Relaxed structures from a DFT study of CF4 adsorbed on amorphous Si3N4 with 4.3 NH2 and 4.3 NH per nm²

They can include metastable forms and reference structures, such as a clean host or a free molecule. Learned potentials proposed many of the starting structures, and made any amorphous part.

A slab (CF4H28N46Si31), relaxed in r2SCAN+rVV10 with the first 39 atoms held:
110
Lattice="10.7284 0 0 0.5929 10.8538 0 0 0 26" pbc="T T F"
H 2.188 4.547 5
H 5.754 2.33 5.18
H 10.494 4.261 5.169
H 3.997 7.335 5.398
H 6.981 8.052 5.417
H 3.483 2.948 5.589
H 6.258 10.457 5.727
H 5.228 4.859 5.786
Si 1.007 4.577 5.898
H 1.956 8.568 6.009
H 10.335 1.802 6.179
N 3.734 6.919 6.282
Si 5.192 1.868 6.478
N 3.711 2.662 6.536
N 8.811 6.255 6.483
H 2.967 10.382 6.474
N 5.474 0.144 6.553
H 8.732 0.884 6.606
H 11.187 8.916 6.608
N 0.959 6.191 6.706
Si 7.428 7.49 6.714
N 8.138 0.096 6.828
Si 4.791 5.75 6.882
Si 2.231 7.385 6.867
N 10.335 8.554 7.019
N 1.193 3.546 7.276
Si 10.277 6.88 7.401
N 3.258 10.443 7.433
Si 10.619 2.415 7.501
N 6.178 6.616 7.522
Si 6.697 0.455 7.707
N 6.376 2.136 7.84
Si 2.889 3.427 7.774
Si 9.291 9.658 7.783
Si 8.696 4.95 7.914
N 7.897 8.588 7.904
N 9.094 3.269 7.985
N 3.942 4.813 8.137
N 2.371 7.853 8.543
Si 2.256 0.796 8.612
N 0.536 1.143 8.565
Si 3.474 9.262 8.639
Si 7.491 3.033 8.843
N 9.794 5.972 8.788
N 7.277 4.75 8.901
N 3.074 2.262 8.995
N 4.976 8.641 8.991
Si 6.624 8.931 9.009
Si 6.407 6.204 9.219
N 7.104 10.533 9.339
N 9.652 10.522 9.301
Si 3.92 5.08 9.823
N 3.398 10.565 9.81
Si 10.526 0.264 9.899
Si 2.004 7.073 10.114
N 6.94 7.641 10.149
N 4.997 6.274 10.228
N 2.305 5.341 10.285
Si 10.053 5.749 10.446
N 7.771 2.458 10.463
Si 8.437 10.297 10.485
Si 3.644 2.438 10.62
N 4.644 3.773 10.598
Si 4.783 7.948 10.632
N 0.961 9.677 10.615
N 10.524 4.105 10.796
N 0.415 7.041 10.759
N 3.08 8.022 11.14
N 4.72 1.244 11.227
N 10.456 1.351 11.276
Si 9.423 2.782 11.264
N 8.971 8.821 11.305
Si 4.327 10.7 11.278
Si 1.452 4.257 11.392
Si 10.644 8.554 11.41
Si 6.428 1.738 11.528
H 5.052 4.038 11.486
N 8.758 6.042 11.527
N 2.215 2.692 11.583
Si 7.902 7.495 11.564
N 5.224 9.285 11.696
Si 2.136 9.356 11.849
H 6.188 9.576 11.831
N 7.276 0.281 11.857
H 8.506 5.27 12.137
Si 1.248 1.402 12.232
N 2.909 10.834 12.326
H 8.153 10.828 12.774
N 6.22 2.736 12.9
N 8.988 3.256 12.877
N 0.849 8.793 12.874
N 1.52 4.959 12.963
N 7.003 7.446 13.011
H 6.801 3.532 13.107
H 1.111 5.875 13.078
H 6.24 8.061 13.246
F 4.539 5.564 13.255
H 8.463 2.58 13.42
H 5.33 2.739 13.371
H 9.825 3.485 13.404
H 0.957 8.122 13.621
H 1.274 4.349 13.731
N 0.764 1.848 13.833
H 7.404 6.997 13.818
H 10.704 1.316 14.181
H 1.519 1.749 14.503
C 4.34 5.432 14.547
F 3.881 4.214 14.816
F 3.48 6.338 14.978
F 5.497 5.595 15.191

A slab (CF4H28N46Si31), relaxed in r2SCAN+rVV10 with the first 39 atoms held:
110
Lattice="10.7284 0 0 0.5929 10.8538 0 0 0 26" pbc="T T F"
H 2.188 4.547 5
H 5.754 2.33 5.18
H 10.494 4.261 5.169
H 3.997 7.335 5.398
H 6.981 8.052 5.417
H 3.483 2.948 5.589
H 6.258 10.457 5.727
H 5.228 4.859 5.786
Si 1.007 4.577 5.898
H 1.956 8.568 6.009
H 10.335 1.802 6.179
N 3.734 6.919 6.282
Si 5.192 1.868 6.478
N 3.711 2.662 6.536
N 8.811 6.255 6.483
H 2.967 10.382 6.474
N 5.474 0.144 6.553
H 8.732 0.884 6.606
H 11.187 8.916 6.608
N 0.959 6.191 6.706
Si 7.428 7.49 6.714
N 8.138 0.096 6.828
Si 4.791 5.75 6.882
Si 2.231 7.385 6.867
N 10.335 8.554 7.019
N 1.193 3.546 7.276
Si 10.277 6.88 7.401
N 3.258 10.443 7.433
Si 10.619 2.415 7.501
N 6.178 6.616 7.522
Si 6.697 0.455 7.707
N 6.376 2.136 7.84
Si 2.889 3.427 7.774
Si 9.291 9.658 7.783
Si 8.696 4.95 7.914
N 7.897 8.588 7.904
N 9.094 3.269 7.985
N 3.942 4.813 8.137
N 2.371 7.853 8.543
Si 2.262 0.795 8.616
N 0.54 1.138 8.56
Si 3.486 9.261 8.629
Si 7.496 3.029 8.837
N 9.801 5.963 8.786
N 7.275 4.741 8.893
N 3.075 2.262 8.999
N 4.981 8.627 9
Si 6.639 8.918 9.04
Si 6.424 6.2 9.216
N 7.103 10.531 9.343
N 9.647 10.523 9.313
Si 3.92 5.097 9.824
N 3.427 10.559 9.808
Si 10.528 0.267 9.896
Si 1.965 7.068 10.104
N 7.037 7.59 10.1
N 5.012 6.284 10.245
N 2.295 5.346 10.277
Si 10.036 5.742 10.446
N 7.787 2.457 10.457
Si 8.427 10.341 10.507
Si 3.654 2.45 10.623
N 4.637 3.792 10.595
Si 4.703 7.944 10.616
N 0.967 9.682 10.61
N 10.524 4.107 10.812
N 11.11 7.052 10.76
N 3.036 7.995 11.141
N 4.741 1.269 11.241
N 10.483 1.354 11.269
Si 9.434 2.771 11.268
Si 4.379 10.706 11.262
Si 1.455 4.26 11.393
Si 10.641 8.576 11.42
N 8.965 8.866 11.366
Si 6.449 1.774 11.54
H 5.088 4.02 11.475
N 8.728 6.023 11.512
Si 7.926 7.513 11.541
N 2.226 2.701 11.588
N 5.262 9.277 11.589
Si 2.147 9.368 11.838
N 7.386 0.389 11.898
Si 1.271 1.4 12.227
H 8.582 5.324 12.231
N 2.945 10.833 12.316
H 5.766 9.118 12.455
H 7.844 10.666 12.715
N 6.192 2.862 12.836
N 9.007 3.193 12.904
N 0.862 8.811 12.875
N 1.528 4.968 12.964
N 7.064 7.663 13.043
H 1.109 5.881 13.071
H 6.925 3.446 13.207
F 4.487 5.712 13.302
H 6.465 6.889 13.3
H 8.582 2.423 13.41
H 5.394 2.742 13.436
H 9.853 3.432 13.412
H 0.979 8.136 13.616
H 1.269 4.358 13.729
N 0.788 1.828 13.836
H 7.667 7.871 13.83
H 10.748 1.266 14.182
H 1.552 1.733 14.496
C 4.266 5.487 14.584
F 3.888 4.233 14.772
F 3.345 6.311 15.045
F 5.404 5.692 15.254

A slab (CF4H28N46Si31), relaxed in r2SCAN+rVV10 with the first 39 atoms held:
110
Lattice="10.7284 0 0 0.5929 10.8538 0 0 0 26" pbc="T T F"
H 2.188 4.547 5
H 5.754 2.33 5.18
H 10.494 4.261 5.169
H 3.997 7.335 5.398
H 6.981 8.052 5.417
H 3.483 2.948 5.589
H 6.258 10.457 5.727
H 5.228 4.859 5.786
Si 1.007 4.577 5.898
H 1.956 8.568 6.009
H 10.335 1.802 6.179
N 3.734 6.919 6.282
Si 5.192 1.868 6.478
N 3.711 2.662 6.536
N 8.811 6.255 6.483
H 2.967 10.382 6.474
N 5.474 0.144 6.553
H 8.732 0.884 6.606
H 11.187 8.916 6.608
N 0.959 6.191 6.706
Si 7.428 7.49 6.714
N 8.138 0.096 6.828
Si 4.791 5.75 6.882
Si 2.231 7.385 6.867
N 10.335 8.554 7.019
N 1.193 3.546 7.276
Si 10.277 6.88 7.401
N 3.258 10.443 7.433
Si 10.619 2.415 7.501
N 6.178 6.616 7.522
Si 6.697 0.455 7.707
N 6.376 2.136 7.84
Si 2.889 3.427 7.774
Si 9.291 9.658 7.783
Si 8.696 4.95 7.914
N 7.897 8.588 7.904
N 9.094 3.269 7.985
N 3.942 4.813 8.137
N 2.371 7.853 8.543
Si 2.263 0.795 8.616
N 0.541 1.138 8.561
Si 3.486 9.26 8.63
Si 7.495 3.03 8.837
N 9.801 5.962 8.786
N 7.274 4.741 8.892
N 3.076 2.262 8.999
N 4.98 8.626 9.001
Si 6.639 8.917 9.04
Si 6.425 6.2 9.216
N 7.103 10.531 9.343
N 9.646 10.524 9.313
Si 3.918 5.097 9.823
N 3.428 10.559 9.807
Si 10.527 0.268 9.896
Si 1.964 7.068 10.103
N 7.037 7.59 10.101
N 5.013 6.283 10.247
N 2.294 5.345 10.274
Si 10.037 5.741 10.445
N 7.785 2.458 10.457
Si 8.426 10.342 10.507
Si 3.653 2.448 10.623
N 4.635 3.792 10.596
Si 4.702 7.943 10.618
N 0.967 9.682 10.609
N 10.525 4.108 10.813
N 11.109 7.052 10.76
N 3.035 7.994 11.142
N 4.74 1.268 11.24
N 10.48 1.356 11.268
Si 9.431 2.773 11.27
Si 4.378 10.705 11.263
Si 1.457 4.259 11.391
Si 10.64 8.577 11.419
N 8.964 8.867 11.366
Si 6.447 1.774 11.542
H 5.084 4.03 11.473
N 8.725 6.021 11.509
Si 7.928 7.513 11.541
N 2.225 2.698 11.587
N 5.261 9.276 11.591
Si 2.145 9.367 11.839
N 7.385 0.39 11.896
Si 1.268 1.398 12.226
H 8.592 5.325 12.235
N 2.944 10.832 12.316
H 5.766 9.116 12.456
H 7.852 10.674 12.72
N 6.194 2.84 12.853
N 9.002 3.208 12.9
N 0.859 8.813 12.875
N 1.544 4.967 12.961
N 7.073 7.661 13.045
H 1.115 5.875 13.073
H 6.884 3.496 13.181
H 6.508 6.87 13.326
H 8.54 2.463 13.411
H 5.334 2.819 13.374
H 9.848 3.428 13.417
F 4.541 5.726 13.501
H 0.972 8.137 13.616
H 1.294 4.353 13.726
N 0.779 1.823 13.834
H 7.667 7.921 13.823
H 10.719 1.278 14.163
H 1.53 1.702 14.504
F 3.195 7.075 14.536
C 4.082 6.109 14.681
F 3.539 5.082 15.31
F 5.103 6.566 15.408

A slab (CF4H28N46Si31), relaxed in r2SCAN+rVV10 with the first 39 atoms held:
110
Lattice="10.7284 0 0 0.5929 10.8538 0 0 0 26" pbc="T T F"
H 2.188 4.547 5
H 5.754 2.33 5.18
H 10.494 4.261 5.169
H 3.997 7.335 5.398
H 6.981 8.052 5.417
H 3.483 2.948 5.589
H 6.258 10.457 5.727
H 5.228 4.859 5.786
Si 1.007 4.577 5.898
H 1.956 8.568 6.009
H 10.335 1.802 6.179
N 3.734 6.919 6.282
Si 5.192 1.868 6.478
N 3.711 2.662 6.536
N 8.811 6.255 6.483
H 2.967 10.382 6.474
N 5.474 0.144 6.553
H 8.732 0.884 6.606
H 11.187 8.916 6.608
N 0.959 6.191 6.706
Si 7.428 7.49 6.714
N 8.138 0.096 6.828
Si 4.791 5.75 6.882
Si 2.231 7.385 6.867
N 10.335 8.554 7.019
N 1.193 3.546 7.276
Si 10.277 6.88 7.401
N 3.258 10.443 7.433
Si 10.619 2.415 7.501
N 6.178 6.616 7.522
Si 6.697 0.455 7.707
N 6.376 2.136 7.84
Si 2.889 3.427 7.774
Si 9.291 9.658 7.783
Si 8.696 4.95 7.914
N 7.897 8.588 7.904
N 9.094 3.269 7.985
N 3.942 4.813 8.137
N 2.371 7.853 8.543
Si 2.262 0.795 8.616
N 0.54 1.138 8.561
Si 3.486 9.26 8.63
Si 7.496 3.029 8.837
N 9.802 5.962 8.786
N 7.274 4.74 8.891
N 3.075 2.263 8.999
N 4.98 8.626 9.002
Si 6.639 8.917 9.04
Si 6.425 6.2 9.216
N 7.102 10.531 9.343
N 9.646 10.522 9.313
Si 3.918 5.098 9.823
N 3.428 10.559 9.807
Si 10.526 0.268 9.897
Si 1.964 7.068 10.103
N 7.04 7.588 10.098
N 5.013 6.283 10.247
N 2.294 5.345 10.274
Si 10.037 5.741 10.445
N 7.786 2.458 10.457
Si 8.425 10.341 10.508
Si 3.653 2.449 10.623
N 4.634 3.792 10.596
Si 4.701 7.943 10.617
N 0.967 9.682 10.61
N 10.526 4.108 10.813
N 11.109 7.053 10.761
N 3.034 7.994 11.142
N 4.74 1.268 11.24
N 10.481 1.355 11.269
Si 9.432 2.773 11.27
Si 4.378 10.705 11.263
Si 1.458 4.259 11.392
Si 10.639 8.577 11.42
N 8.962 8.867 11.369
Si 6.448 1.774 11.541
H 5.085 4.03 11.472
N 8.726 6.02 11.508
Si 7.927 7.511 11.54
N 2.225 2.699 11.588
N 5.263 9.276 11.589
Si 2.145 9.366 11.839
N 7.385 0.39 11.897
Si 1.269 1.397 12.226
H 8.595 5.324 12.234
N 2.944 10.831 12.316
H 5.757 9.113 12.46
H 7.853 10.674 12.72
N 6.195 2.842 12.851
N 9.003 3.209 12.9
N 0.859 8.812 12.875
N 1.543 4.966 12.963
N 7.064 7.648 13.042
H 1.109 5.872 13.077
H 6.885 3.499 13.177
H 6.501 6.852 13.311
H 8.538 2.465 13.411
H 5.334 2.824 13.371
H 9.85 3.426 13.418
F 4.557 5.661 13.554
H 0.972 8.137 13.617
H 1.298 4.35 13.727
N 0.78 1.822 13.835
H 7.652 7.902 13.826
H 10.724 1.273 14.166
H 1.533 1.707 14.503
F 3.232 7.11 14.476
C 4.078 6.123 14.698
F 3.48 5.15 15.362
F 5.095 6.581 15.431
